Monoclinic Ba4Mo2S7O from first principles

This crystal was derived from Ba2MoO4 (I4/mmm; itself a constructed crystal) by replacing 87.5% of the O by S in an ordered pattern.

Structure relaxed by r2SCAN in our DFT code. Also run on that structure: the hybrid HSE06 (our DFT code). Relaxed separately: PBEsol (our DFT code) and the machine-learned potential PET-MAD-S 1.6.

Computing times, on virtual CPUs of a shared AMD EPYC server
Method | k-points | One run
r2SCAN (our DFT code) | 6×6×6 | 3.1 min on 1 CPU
r2SCAN (VASP) | 6×6×6 | not given
PBEsol (our DFT code) | 6×6×6 | 2.1 min on 1 CPU
r2SCAN (our DFT code, second run) | 6×6×6 | 88 s on 1 CPU
HSE06 (our DFT code) | 6×6×6 | 75 s on 12 CPUs
PET-MAD-S 1.6 | n/a | under 1 s on 1 CPU
PBEsol+DMFT (w2dynamics) | 6×6×6 | not given
One run is the wall time to compute the 14-atom cell from scratch, at fixed geometry with those k-points, plus any analysis of its bands, orbitals and charges, which differs between methods. DMFT's k-points and times are for primitive cells, which can have fewer atoms, and one run covers its bands and all the iterations of its loop.

The formation energy's elemental references include the S8 molecule. HSE06 tends to make a metal's bands too wide and its moments too large, so a GGA is often nearer to measurement. The density of states is a broadened average over interpolated bands, and can be 20% or more from the value at the Fermi level itself. A review of the runs doubts the band gap, formation energy and density of states from HSE06 (our DFT code), as a missing or small moment may come from starting with too little spin, or none.

The crystal is monoclinic, C2/m (No. 12), with a = 6.448 Å, b = 16.077 Å, c = 6.444 Å, β = 94.5°. Its sites are S 2c (0, 0, 1/2), 2b (0, 1/2, 0), 2d (0, 1/2, 1/2), 8j (0.232, 0.1593, 0.235); O 2a (0, 0, 0); Mo 4i (0.231, 0, 0.216); Ba 8j (0.241, 0.3553, 0.259).

Property | Method and value
Formation energy (eV/atom) | r2SCAN gives −1.810, PBEsol gives −1.645
Volume per atom (Å³) | r2SCAN gives 23.78, PBEsol gives 22.84, PET-MAD-S 1.6 gives 23.45
Bulk modulus (GPa) | PBEsol gives 74
Density of states within 0.4 eV of E_F (states/eV per atom) | r2SCAN gives 0.42, HSE06 gives 0.31, PBEsol gives 0.44
Shear modulus (GPa) | PBEsol gives 35
Debye temperature from elasticity (K) | PBEsol gives 308

It has no band gap in r2SCAN, and the states at the Fermi level are mainly Mo d. It has none in HSE06 either. Dynamical mean-field theory (PBEsol+DMFT in w2dynamics; U = 3.7 eV and J = 0.53 eV on Mo d; a static U of 8 eV on O p and 3 eV on S p) describes the paramagnet at 600 K. Such results depend on U and J, and some true Mott insulators stay metals. The paramagnet is a metal whose quasiparticles are damped, so its mass enhancement is rough. It has a mass enhancement of 1.8 and unscreened d moments of up to 0.8 μB.

At 0 K, PBEsol finds no imaginary vibration at the zone centre, though PET-MAD-S 1.6 finds it unstable against strain. Its r2SCAN energy of mixing from Ba2MoO4 and Ba2MoS4 in the I4/mmm structure is −9 meV/atom.